Relaxed structures from a DFT study of randomly placed Co vacancies in CoAl (Pm-3m); 6.1 per 100 lattice sites, or 12% of the Co sites

They can include metastable forms, forms that only their symmetry keeps from distorting, and reference structures, such as a clean host or a free molecule. Many lattices were held, and may come from another functional. Learned potentials proposed many of the starting structures, and made any amorphous part.

A periodic cell (106 Al and 93 Co atoms), relaxed in PBEsol with the lattice free:
199
Lattice="-0.0011 -11.23 5.6292 2.8187 -5.6208 -11.2706 14.0966 2.8108 2.8183" pbc="T T T"
Al 4.191 -7.056 -9.914
Al 9.863 -4.223 -9.856
Co 5.626 -8.426 -8.479
Co 2.828 -5.617 -8.489
Co 5.63 -5.577 -8.51
Co 2.836 -8.395 -8.422
Co 8.426 -5.618 -8.444
Co 11.271 -5.602 -8.436
Al 4.239 -9.831 -7.056
Al 7.032 -9.832 -7.059
Al 12.731 -4.16 -7.095
Al 15.522 -4.196 -7.13
Al 4.216 -12.698 -7.024
Al 9.846 -9.828 -7.04
Al 4.269 -6.973 -7.029
Al 7.003 -6.974 -7.017
Al 9.85 -7.007 -7.034
Al 12.684 -7.026 -7.034
Al 4.224 -4.223 -7.038
Al 7.019 -4.221 -7.009
Al 9.867 -4.205 -7.047
Co 8.428 -11.262 -5.698
Co 2.834 -11.248 -5.653
Co 14.119 -8.426 -5.655
Co 14.121 -5.595 -5.675
Co 8.474 -2.787 -5.669
Co 11.292 -2.8 -5.653
Co 2.889 -16.764 -5.642
Co 2.765 -14.023 -5.595
Co 11.233 -11.252 -5.629
Co 5.643 -11.218 -5.611
Co 5.644 -8.451 -5.639
Co 2.846 -8.408 -5.635
Co 8.429 -8.415 -5.618
Co 11.26 -8.429 -5.628
Co 2.801 -5.602 -5.649
Co 8.477 -5.564 -5.613
Co 11.294 -5.597 -5.636
Co 2.78 -2.846 -5.624
Co 14.107 -2.813 -5.606
Al 4.259 -15.391 -4.278
Al 7.011 -15.416 -4.299
Al 15.553 -9.857 -4.285
Al 4.278 -6.968 -4.273
Al 7.004 -6.955 -4.264
Al 4.239 -12.657 -4.241
Al 12.727 -12.689 -4.207
Al 7.05 -12.629 -4.211
Al 9.814 -12.605 -4.193
Al 7.077 -9.878 -4.188
Al 9.817 -9.876 -4.2
Al 4.219 -9.83 -4.217
Al 12.685 -9.827 -4.246
Al 9.869 -7.008 -4.234
Al 12.693 -7.013 -4.241
Al 15.521 -7.006 -4.243
Al 1.401 -4.227 -4.212
Al 4.241 -4.213 -4.236
Al 9.852 -4.155 -4.195
Al 12.694 -4.208 -4.232
Al 15.519 -4.205 -4.233
Al 7.091 -4.142 -4.17
Al 9.858 -1.419 -4.209
Al 12.696 -1.408 -4.242
Al 15.507 -1.41 -4.246
Co 14.108 -8.406 -2.857
Co 5.641 -14.051 -2.798
Co 8.398 -14.089 -2.821
Co 2.831 -14.029 -2.805
Co 11.214 -14.024 -2.833
Co 5.575 -11.251 -2.804
Co 2.797 -11.222 -2.782
Co 11.329 -11.245 -2.83
Co 14.114 -11.178 -2.844
Co 2.83 -8.394 -2.836
Co 5.648 -8.417 -2.849
Co 8.451 -8.392 -2.83
Co 11.259 -8.436 -2.83
Co 2.832 -5.641 -2.844
Co 5.649 -5.574 -2.778
Co 8.461 -5.634 -2.823
Co 11.267 -5.597 -2.816
Co 14.102 -5.615 -2.829
Co 2.787 -2.827 -2.795
Co 5.593 -2.848 -2.778
Co 11.308 -2.784 -2.811
Co 14.098 -2.826 -2.801
Al 12.728 -12.663 -1.458
Al 15.466 -12.67 -1.454
Al 9.824 -12.603 -1.464
Al 7.073 -9.857 -1.454
Al 4.262 -12.676 -1.354
Al 7.035 -12.625 -1.42
Al 9.835 -9.868 -1.442
Al 4.192 -9.779 -1.374
Al 12.689 -9.826 -1.422
Al 15.505 -9.809 -1.402
Al 1.446 -7.023 -1.386
Al 4.237 -7.012 -1.401
Al 7.066 -7.013 -1.414
Al 9.869 -7.029 -1.401
Al 12.685 -7.023 -1.419
Al 15.521 -7.016 -1.416
Al 4.183 -4.267 -1.353
Al 7.089 -4.172 -1.418
Al 9.836 -4.162 -1.439
Al 12.698 -4.214 -1.396
Al 15.507 -4.213 -1.412
Al 1.367 -1.454 -1.374
Al 4.209 -1.404 -1.427
Al 7.06 -1.413 -1.433
Al 9.866 -1.393 -1.409
Al 12.701 -1.407 -1.392
Al 1.418 -9.834 -1.328
Al 1.406 -4.225 -1.331
Co 5.673 -8.392 -0.053
Co 2.882 -11.286 0.004
Co 8.435 -11.269 0.032
Co 5.664 -11.156 0.004
Co 11.259 -11.237 -0.013
Co 14.098 -11.228 -0.019
Co 8.457 -8.467 0.013
Co 11.278 -8.442 -0.001
Co 14.094 -8.416 -0.048
Co 5.678 -5.637 0.02
Co 8.478 -5.602 -0.006
Co 11.282 -5.619 -0.003
Co 14.114 -5.637 0.009
Co 2.867 -2.787 0.005
Co 5.644 -2.818 0.007
Co 8.463 -2.778 0.033
Co 11.275 -2.802 0.003
Co 14.112 -2.81 0.042
Co 2.823 -0.023 -0.037
Co 5.642 0.026 -0.039
Co 8.456 -0.015 0.025
Co 11.292 0.022 0.016
Co 14.093 -0.008 -0.045
Al 1.354 -9.826 1.349
Al 1.422 -4.228 1.338
Al 4.235 -12.687 1.383
Al 6.975 -12.711 1.359
Al 1.37 -12.595 1.374
Al 9.833 -9.878 1.442
Al 4.24 -9.775 1.388
Al 12.719 -9.807 1.426
Al 15.469 -9.79 1.447
Al 1.363 -7.07 1.436
Al 4.282 -7.062 1.429
Al 7.029 -7.052 1.435
Al 12.729 -7.075 1.447
Al 9.873 -7.019 1.398
Al 4.186 -4.267 1.381
Al 7.046 -4.201 1.414
Al 9.872 -4.213 1.424
Al 12.666 -4.216 1.397
Al 4.234 -1.39 1.4
Al 7.03 -1.391 1.423
Al 9.871 -1.401 1.423
Al 9.905 1.449 1.433
Al 7.026 -9.824 1.487
Al 12.734 -1.362 1.45
Al 12.683 1.415 1.494
Co 5.611 -11.322 2.79
Co 14.1 -11.284 2.79
Co 2.781 -11.162 2.794
Co 11.311 -11.247 2.814
Co 2.817 -8.412 2.779
Co 8.48 -8.388 2.811
Co 11.234 -8.445 2.795
Co 0.015 -5.556 2.789
Co 5.625 -5.575 2.798
Co 8.438 -5.611 2.819
Co 11.293 -5.646 2.833
Co 14.075 -5.571 2.77
Co 14.067 -2.879 2.833
Co 5.615 -2.787 2.826
Co 8.447 -2.799 2.841
Co 11.285 -2.819 2.829
Co 11.235 -0.039 2.819
Co 2.817 -5.704 2.861
Al 7.046 -9.837 4.144
Al 9.834 -9.87 4.192
Al 4.251 -9.779 4.189
Al 12.736 -9.793 4.173
Al 1.388 -9.749 4.198
Al 4.228 -7.094 4.244
Al 6.998 -7.064 4.179
Al 9.861 -7.022 4.229
Al 12.78 -7.032 4.227
Al 9.86 -4.221 4.23
Al 12.747 -1.349 4.18
Al 12.708 -4.263 4.273
Co 8.46 -8.439 5.614
Co 11.308 -8.425 5.561
Co 11.236 -5.634 5.638
Co 14.083 -8.482 5.711
Co 5.677 -8.421 5.677
Al 12.684 -7.02 7.034

A periodic cell (106 Al and 93 Co atoms), relaxed in PBEsol with the lattice free:
199
Lattice="-2.8098 5.6398 -11.2868 2.8079 -11.2872 -5.6468 -14.0319 -2.8182 -0.0034" pbc="T T T"
Al -12.644 -7.103 -15.509
Al -9.77 -7.096 -15.493
Al -7.075 -7.121 -15.477
Al -4.223 -7.077 -15.534
Al -1.345 -4.283 -15.499
Al -7.007 -4.212 -15.508
Al -4.243 -4.228 -15.527
Co -11.206 -8.514 -14.178
Co -11.217 -5.766 -14.075
Co -5.659 -5.692 -14.122
Co -13.986 -5.622 -14.11
Co -8.437 -5.603 -14.088
Co -2.867 -5.638 -14.126
Co -14.058 -2.847 -14.101
Co -8.412 -2.839 -14.128
Co -2.768 -2.84 -14.144
Al -1.36 -4.276 -12.754
Al -4.259 -4.201 -12.761
Al -7.026 -1.392 -12.781
Al -4.242 -1.445 -12.766
Al -12.609 -9.825 -12.677
Al -9.817 -9.821 -12.676
Al -12.616 -7.157 -12.691
Al -9.823 -7.151 -12.679
Al -7.059 -7.103 -12.733
Al -4.215 -7.06 -12.709
Al -1.362 -7.014 -12.749
Al -12.574 -4.196 -12.745
Al -9.871 -4.203 -12.733
Al -6.995 -4.202 -12.735
Al -15.392 -1.362 -12.738
Al -12.575 -1.373 -12.733
Al -9.878 -1.372 -12.734
Al -1.394 -1.424 -12.703
Al -9.854 1.322 -12.664
Al -7.068 1.38 -12.74
Al -4.226 1.423 -12.713
Co -8.441 -2.788 -11.353
Co -11.229 2.864 -11.352
Co -5.605 -8.475 -11.292
Co -2.799 -8.444 -11.307
Co 0.004 -8.443 -11.29
Co -14.01 -5.675 -11.316
Co -8.436 -5.664 -11.318
Co -11.226 -5.625 -11.311
Co -5.628 -5.632 -11.324
Co -2.819 -5.628 -11.32
Co -13.998 -2.793 -11.324
Co -5.621 -2.812 -11.288
Co -2.815 -2.832 -11.328
Co -8.383 -0.005 -11.263
Co -5.608 -0.015 -11.338
Co -2.796 0.002 -11.317
Co -14.005 2.8 -11.305
Co -8.46 2.787 -11.284
Co -5.635 2.828 -11.31
Co -2.818 2.831 -11.298
Co -8.361 -8.487 -11.23
Co -0.049 -5.652 -11.238
Co -11.225 -2.845 -11.249
Co -14.076 0.011 -11.238
Al -9.82 -9.872 -9.879
Al -4.216 -9.89 -9.858
Al -12.597 -9.847 -9.903
Al -12.585 -7.111 -9.916
Al -9.85 -7.101 -9.92
Al -1.426 -7.052 -9.866
Al -6.999 -7.034 -9.879
Al -4.22 -7.03 -9.892
Al -12.63 -4.243 -9.893
Al -9.814 -4.236 -9.895
Al -7.034 -4.226 -9.906
Al -4.213 -4.232 -9.894
Al -1.417 -4.231 -9.873
Al -15.433 -1.418 -9.877
Al -12.595 -1.363 -9.916
Al -9.861 -1.369 -9.926
Al -7.024 -1.409 -9.892
Al -4.203 -1.409 -9.903
Al -1.395 -1.419 -9.901
Al -15.483 1.433 -9.855
Al -12.541 1.391 -9.9
Al -9.899 1.4 -9.887
Al -7.009 1.406 -9.891
Al -4.21 1.403 -9.898
Al -4.184 4.269 -9.863
Al -6.991 -9.899 -9.844
Co -11.262 -11.277 -8.471
Co -8.389 -8.447 -8.48
Co -2.855 -8.437 -8.498
Co -14.024 -5.656 -8.476
Co -11.222 -5.671 -8.504
Co -8.417 -5.626 -8.476
Co -5.613 -5.609 -8.47
Co -14.024 -2.818 -8.483
Co -11.227 -2.833 -8.469
Co -8.42 -2.811 -8.48
Co -5.618 -2.816 -8.511
Co -2.82 -2.818 -8.459
Co -8.444 0.004 -8.476
Co -5.613 -0.011 -8.481
Co -2.812 -0.03 -8.462
Co -8.387 2.797 -8.472
Co -5.58 2.834 -8.482
Co -2.798 2.776 -8.468
Co -11.201 -8.491 -8.41
Co -5.596 -8.457 -8.445
Co -0.055 -8.473 -8.443
Co 0.001 -5.657 -8.444
Co -2.823 -5.63 -8.434
Co -14.013 0.041 -8.444
Co -11.229 -0.047 -8.428
Al -9.762 -12.662 -7.087
Al -9.762 -9.921 -7.085
Al -6.994 -9.882 -7.05
Al 1.407 -9.873 -7.059
Al -9.806 -7.055 -7.06
Al -7.018 -7.049 -7.06
Al -12.619 -4.238 -7.063
Al -9.824 -4.236 -7.065
Al -9.823 -1.421 -7.054
Al -9.855 1.445 -7.103
Al -7.016 1.417 -7.073
Al -4.209 1.415 -7.056
Al -1.496 -9.871 -7.044
Al -4.167 -9.811 -6.975
Al -12.618 -7.071 -7.049
Al -4.184 -7.08 -6.995
Al -1.457 -7.089 -6.996
Al 1.401 -7.066 -7.031
Al -6.992 -4.188 -7.019
Al -4.255 -4.182 -7.008
Al -1.405 -4.231 -7.039
Al -12.631 -1.42 -7.042
Al -6.999 -1.442 -7.037
Al -4.263 -1.442 -7.01
Al -1.396 -1.411 -7.05
Al -1.398 1.404 -7.042
Co -0.022 -11.27 -5.654
Co -8.428 -8.474 -5.687
Co -11.209 -5.651 -5.686
Co -5.623 -5.689 -5.685
Co -11.196 0.024 -5.655
Co -8.412 0.001 -5.655
Co -5.65 0.053 -5.665
Co -11.174 -11.295 -5.646
Co -8.376 -11.297 -5.602
Co -5.604 -11.258 -5.611
Co -2.85 -11.319 -5.588
Co -11.197 -8.463 -5.603
Co -5.66 -8.461 -5.575
Co 0.02 -8.48 -5.612
Co -0.009 -5.652 -5.627
Co -8.407 -5.645 -5.626
Co -2.842 -5.588 -5.601
Co -14.027 -2.843 -5.635
Co -11.242 -2.82 -5.618
Co -8.473 -2.83 -5.643
Co -2.776 -2.79 -5.637
Co 0.038 -2.828 -5.631
Co -14.012 -0.042 -5.622
Co -2.847 -0.001 -5.625
Al -6.943 -4.218 -4.269
Al -6.98 -1.468 -4.299
Al -9.763 -9.854 -4.192
Al -7.07 -9.859 -4.182
Al -9.806 -7.07 -4.163
Al -7.044 -7.061 -4.173
Al -1.425 -7.063 -4.233
Al 1.427 -7.061 -4.236
Al -12.584 -7.021 -4.199
Al -4.263 -6.988 -4.187
Al -12.589 -4.263 -4.205
Al -9.859 -4.263 -4.225
Al -4.302 -4.183 -4.25
Al -1.406 -4.203 -4.232
Al -12.581 -1.368 -4.199
Al -9.793 -1.392 -4.223
Al -4.307 -1.4 -4.234
Al -1.408 -1.398 -4.224
Al -4.265 1.388 -4.19
Al -1.413 1.41 -4.227
Co -8.407 -5.585 -2.889
Co -2.784 -5.599 -2.858
Co 0.008 -5.636 -2.825
Co -8.399 -2.855 -2.84
Co -13.973 -2.811 -2.84
Co -11.168 -2.798 -2.818
Co -5.676 -2.794 -2.757
Co -2.891 -2.789 -2.835
Co -0.042 -2.812 -2.819
Co -2.792 0.012 -2.817
Al -12.578 -4.26 -1.451
Al -9.798 -4.316 -1.387
Al -9.798 -1.378 -1.424
Al -7.046 -1.358 -1.423
Al -4.272 -1.358 -1.429
Al -1.419 -1.399 -1.424
Co -14.013 -2.823 -0.069

A periodic cell (106 Al and 93 Co atoms), relaxed in PBEsol with the lattice free:
199
Lattice="-0.0031 -5.6169 11.2964 -8.4235 8.4105 5.643 -11.2308 -8.414 -2.8153" pbc="T T T"
Al -9.79 -7.06 -1.44
Al -12.732 -7.03 -1.415
Co -11.21 -8.443 0.013
Co -11.256 -5.647 -0.02
Co -8.405 -5.612 -0.024
Co -5.619 -2.811 -0.011
Co -14.065 -5.603 0.052
Co -8.386 -2.809 0.051
Co -0.093 0.006 0.062
Al -12.682 -7.077 1.369
Al -9.825 -7.009 1.411
Al -15.448 -4.199 1.42
Al -12.637 -4.22 1.407
Al -9.818 -4.225 1.406
Al -12.626 -1.407 1.398
Al -9.83 -1.41 1.408
Al -6.978 -1.399 1.445
Al -1.47 -1.404 1.444
Al -4.149 1.405 1.366
Al -6.971 -4.168 1.481
Al -4.201 -4.164 1.474
Al -4.218 -1.398 1.472
Co -11.25 -8.42 2.826
Co -8.419 -8.401 2.84
Co -14.039 -5.641 2.832
Co -11.239 -5.627 2.82
Co -8.39 -5.599 2.846
Co -5.581 -5.645 2.814
Co -16.854 -2.842 2.823
Co -14.053 -2.808 2.818
Co -11.245 -2.812 2.814
Co -8.435 -2.793 2.849
Co -13.985 -0.025 2.813
Co -11.241 0.042 2.798
Co -8.44 -0.024 2.816
Co -8.386 2.757 2.81
Co -5.562 2.815 2.807
Al -9.833 -7.016 4.244
Al -15.447 -4.219 4.227
Al -12.646 -4.218 4.229
Al -9.824 -4.212 4.234
Al -18.212 -1.358 4.188
Al -15.48 -1.356 4.188
Al -12.63 -1.399 4.221
Al -9.833 -1.397 4.226
Al -6.972 -1.406 4.206
Al -4.209 -1.427 4.164
Al -1.447 -1.411 4.214
Al -4.211 1.338 4.195
Al -15.427 1.41 4.168
Al -9.822 1.408 4.227
Al -6.964 1.35 4.19
Al -12.671 1.466 4.19
Al -12.654 4.201 4.224
Al -7.013 4.196 4.224
Al -12.643 -9.825 4.258
Al -9.842 -9.822 4.258
Al -12.645 -7.03 4.253
Al -6.963 -6.973 4.292
Al -6.933 -4.204 4.251
Al -4.268 -4.25 4.292
Al -9.803 4.207 4.256
Co -8.413 -8.404 5.63
Co -16.834 -2.793 5.633
Co -14.045 -2.798 5.627
Co -11.229 -2.806 5.625
Co -8.393 -2.815 5.636
Co -14.044 0.02 5.606
Co -11.235 0.01 5.616
Co -8.404 -0.002 5.632
Co -8.419 2.796 5.641
Co -5.613 2.765 5.629
Co -11.264 5.602 5.622
Co -8.431 5.642 5.642
Co -11.251 -11.184 5.687
Co -14.039 -8.433 5.705
Co -11.234 -8.4 5.684
Co -14.048 -5.612 5.66
Co -11.248 -5.609 5.658
Co -8.466 -5.62 5.657
Co -2.838 -2.793 5.658
Co -0.025 -2.822 5.651
Co -5.597 -2.737 5.673
Co -16.825 0.004 5.684
Co -5.597 -0.007 5.668
Co -2.828 -0.023 5.668
Co -14.035 2.834 5.676
Co -11.242 2.81 5.668
Al -4.261 -7.067 7.008
Al -6.959 -6.991 7.029
Al -4.269 -4.269 7.015
Al -6.981 -4.231 7.015
Al -12.645 -1.398 7.034
Al -9.814 -1.404 7.035
Al -12.633 1.385 7.05
Al -7.031 4.205 7.047
Al -12.681 -9.879 7.123
Al -9.81 -9.775 7.097
Al -9.787 -7.05 7.114
Al -15.446 -7.003 7.086
Al -12.635 -7.004 7.082
Al -1.374 -4.264 7.109
Al -15.447 -4.199 7.063
Al -12.63 -4.204 7.062
Al -9.822 -4.206 7.06
Al -18.247 -1.405 7.072
Al -15.433 -1.398 7.062
Al -7.015 -1.4 7.079
Al -4.208 -1.407 7.096
Al -15.433 1.407 7.061
Al -9.837 1.401 7.06
Al -7.02 1.395 7.061
Al -4.211 1.387 7.072
Al -9.879 4.245 7.087
Co -2.908 -5.658 8.423
Co -11.227 -2.787 8.444
Co -2.81 -2.846 8.438
Co -11.173 -11.255 8.473
Co -8.434 -11.194 8.479
Co -14.051 -8.368 8.493
Co -11.29 -8.435 8.49
Co -16.86 -5.6 8.473
Co -14.026 -5.571 8.489
Co -11.21 -5.607 8.494
Co -8.401 -5.584 8.467
Co -5.669 -5.592 8.504
Co -16.867 -2.818 8.481
Co -14.026 -2.802 8.462
Co -8.425 -2.797 8.48
Co -5.604 -2.814 8.499
Co -14.027 -0.004 8.487
Co -11.235 -0.046 8.45
Co -8.437 0.004 8.485
Co -5.609 -0.003 8.507
Co -11.275 2.751 8.508
Co -8.455 2.813 8.452
Co -5.622 2.807 8.465
Co -8.405 5.638 8.454
Al -4.278 -7.092 9.79
Al -9.887 4.253 9.83
Al -12.682 -9.885 9.852
Al -9.802 -9.794 9.871
Al -7.017 -9.829 9.865
Al -9.779 -7.061 9.857
Al -15.434 -6.994 9.9
Al -12.638 -7.004 9.9
Al -7.036 -7.047 9.858
Al -18.309 -4.248 9.935
Al -15.44 -4.196 9.89
Al -12.587 -4.163 9.936
Al -9.849 -4.177 9.921
Al -7.024 -4.211 9.903
Al -4.18 -4.205 9.913
Al -1.428 -4.241 9.885
Al -4.173 -1.459 9.942
Al -15.475 -1.423 9.87
Al -12.621 -1.41 9.897
Al -9.836 -1.41 9.903
Al -7.005 -1.407 9.893
Al -9.877 1.351 9.923
Al -7.025 1.401 9.887
Al -7.036 4.209 9.868
Al -12.633 1.369 9.994
Co -2.859 -5.717 11.239
Co -8.43 2.795 11.235
Co -11.224 -8.455 11.279
Co -14.044 -8.41 11.299
Co -11.215 -5.654 11.292
Co -5.593 -5.651 11.278
Co -16.801 -5.593 11.264
Co -14.012 -5.569 11.333
Co -8.42 -5.618 11.301
Co -16.881 -2.833 11.343
Co -14.069 -2.789 11.273
Co -8.407 -2.796 11.307
Co -5.646 -2.832 11.312
Co -14.092 -0.118 11.298
Co -8.394 -0.019 11.308
Co -5.599 -0.003 11.315
Co -11.176 2.846 11.291
Al -15.486 -6.961 12.748
Al -18.27 -4.303 12.716
Al -6.961 -4.276 12.742
Al -9.859 -4.178 12.668
Al -12.63 -4.112 12.704
Al -15.467 -1.417 12.749
Al -12.655 -1.401 12.723
Al -9.822 -1.42 12.692
Al -6.992 -1.411 12.725
Al -4.177 -1.429 12.679
Al -9.85 1.377 12.688
Al -15.428 -4.203 12.777
Al -7.07 1.445 12.75
Co -11.205 -2.762 14.142
Co -11.202 -0.058 14.116
Co -8.414 -0.052 14.11
Co -5.621 0.043 14.133
Al -9.802 1.427 15.458
Al -7.039 1.477 15.53
